Relaxed structures from a DFT study of TiI3 adsorbed on Si/Ti-terminated Ti5Si3(0001)

They can include metastable forms and reference structures, such as a clean host or a free molecule. Learned potentials proposed many of the starting structures, and made any amorphous part.

A slab (I3Si36Ti55, net moment 4.6 μB), relaxed in rev-vdW-DF2 with the first 48 atoms held:
94
Lattice="12.894 0 0 -6.447 11.1665 0 0 0 25" pbc="T T F"
Si 6.447 0.807 6
Si 2.525 1.458 6
Si 10.369 1.458 6
Ti 0 1.858 6
Ti 4.838 2.793 6
Ti 8.056 2.793 6
Si 0 4.529 6
Si 3.922 5.18 6
Si 8.972 5.18 6
Ti 6.447 5.58 6
Ti -1.609 6.515 6
Ti 1.609 6.515 6
Si 6.447 8.251 6
Si -2.525 8.902 6
Si 2.525 8.902 6
Ti 0 9.303 6
Ti -4.838 10.237 6
Ti 4.838 10.237 6
Ti 4.298 0 7.276
Ti 8.596 0 7.276
Ti -2.149 3.722 7.276
Ti 2.149 3.722 7.276
Ti -4.298 7.444 7.276
Ti 4.298 7.444 7.276
Ti 1.609 0.929 8.552
Ti 11.285 0.929 8.552
Ti 6.447 1.864 8.552
Si 3.922 2.264 8.552
Si 8.972 2.264 8.552
Si 0 2.915 8.552
Ti 4.838 4.651 8.552
Ti 8.056 4.651 8.552
Ti 0 5.586 8.552
Si -2.525 5.987 8.552
Si 2.525 5.987 8.552
Si 6.447 6.637 8.552
Ti -1.609 8.373 8.552
Ti 1.609 8.373 8.552
Ti 6.447 9.308 8.552
Si -3.922 9.709 8.552
Si 3.922 9.709 8.552
Si 0 10.36 8.552
Ti 4.298 0 9.829
Ti 8.596 0 9.829
Ti -2.149 3.722 9.829
Ti 2.149 3.722 9.829
Ti -4.298 7.444 9.829
Ti 4.298 7.444 9.829
Si 6.447 0.765 11.094
Si 2.561 1.478 11.094
Si 10.344 1.477 11.089
Ti 0.003 1.834 11.075
Ti 4.873 2.801 11.067
Ti 8.033 2.802 11.075
Si -0.004 4.498 11.088
Si 9 5.191 11.088
Ti 6.445 5.537 11.064
Ti -1.59 6.531 11.076
Ti 1.572 6.539 11.063
Si -2.561 8.923 11.094
Ti -0.012 9.268 11.068
Ti -4.862 10.265 11.067
Ti 4.876 10.258 11.064
Si 3.882 5.184 11.151
Si 6.464 8.215 11.151
Si 2.547 8.935 11.15
Ti 4.298 7.445 12.418
Ti 4.299 0 12.533
Ti 8.591 0.033 12.527
Ti -2.149 3.723 12.542
Ti 2.121 3.701 12.527
Ti -4.266 7.43 12.527
Ti 1.603 0.919 13.467
Ti 11.292 0.927 13.463
Ti 6.441 1.874 13.468
Ti 8.049 4.644 13.462
Ti -0.002 5.595 13.462
Ti -1.598 8.373 13.467
Si 3.929 2.271 13.64
Si 2.519 5.994 13.554
Si 6.443 6.627 13.555
Si -3.932 9.711 13.64
Si 3.933 9.711 13.555
Si 0.003 10.35 13.641
Si 8.948 2.285 13.676
Si -0.006 2.884 13.678
Ti 4.81 4.661 13.666
Si -2.494 5.997 13.679
Ti 1.632 8.392 13.665
Ti 6.452 9.278 13.666
Ti 4.298 7.443 15.051
I 4.74 5.009 16.423
I 1.97 8.281 16.422
I 6.186 9.043 16.423

A slab (I3Si36Ti55, net moment 1.5 μB), relaxed in rev-vdW-DF2 with the first 48 atoms held:
94
Lattice="12.894 0 0 -6.447 11.1665 0 0 0 25" pbc="T T F"
Si 6.447 0.807 6
Si 2.525 1.458 6
Si 10.369 1.458 6
Ti 0 1.858 6
Ti 4.838 2.793 6
Ti 8.056 2.793 6
Si 0 4.529 6
Si 3.922 5.18 6
Si 8.972 5.18 6
Ti 6.447 5.58 6
Ti -1.609 6.515 6
Ti 1.609 6.515 6
Si 6.447 8.251 6
Si -2.525 8.902 6
Si 2.525 8.902 6
Ti 0 9.303 6
Ti -4.838 10.237 6
Ti 4.838 10.237 6
Ti 4.298 0 7.276
Ti 8.596 0 7.276
Ti -2.149 3.722 7.276
Ti 2.149 3.722 7.276
Ti -4.298 7.444 7.276
Ti 4.298 7.444 7.276
Ti 1.609 0.929 8.552
Ti 11.285 0.929 8.552
Ti 6.447 1.864 8.552
Si 3.922 2.264 8.552
Si 8.972 2.264 8.552
Si 0 2.915 8.552
Ti 4.838 4.651 8.552
Ti 8.056 4.651 8.552
Ti 0 5.586 8.552
Si -2.525 5.987 8.552
Si 2.525 5.987 8.552
Si 6.447 6.637 8.552
Ti -1.609 8.373 8.552
Ti 1.609 8.373 8.552
Ti 6.447 9.308 8.552
Si -3.922 9.709 8.552
Si 3.922 9.709 8.552
Si 0 10.36 8.552
Ti 4.298 0 9.829
Ti 8.596 0 9.829
Ti -2.149 3.722 9.829
Ti 2.149 3.722 9.829
Ti -4.298 7.444 9.829
Ti 4.298 7.444 9.829
Si 6.448 0.771 11.098
Si 2.565 1.469 11.087
Si 10.35 1.469 11.073
Ti 0.008 1.816 11.066
Ti 4.872 2.813 11.078
Ti 8.038 2.804 11.081
Si -0.013 4.493 11.131
Si 9.004 5.197 11.099
Ti 6.447 5.54 11.078
Ti -1.596 6.531 11.066
Ti 1.547 6.551 11.052
Si 6.457 8.211 11.086
Si -2.555 8.919 11.085
Si 2.55 8.931 11.133
Ti -0.006 9.283 11.066
Ti -4.862 10.251 11.073
Ti 4.878 10.252 11.066
Si 3.878 5.205 11.19
Ti 8.615 0.03 12.529
Ti 2.119 3.66 12.515
Ti 10.73 3.69 12.529
Ti -4.288 7.446 12.537
Ti 4.338 7.5 12.516
Ti -2.145 11.157 12.537
Si 2.48 6.013 13.391
Ti -1.587 8.36 13.439
Ti 1.622 0.929 13.463
Ti 11.258 0.945 13.459
Ti 6.439 1.889 13.461
Ti 8.031 4.645 13.462
Ti 6.453 9.297 13.463
Si 3.944 2.269 13.639
Si -0.016 2.842 13.646
Ti -0.001 5.532 13.635
Si -2.509 5.98 13.626
Si 6.454 6.616 13.641
Ti 1.656 8.402 13.636
Si 3.976 9.759 13.644
Si 0.013 10.349 13.627
Si 8.929 2.289 13.705
Ti 4.741 4.707 13.695
Si -3.944 9.721 13.672
Ti 2.28 6.128 15.789
I 4.517 4.836 16.518
I -0.078 5.122 16.452
I 1.974 8.671 16.453
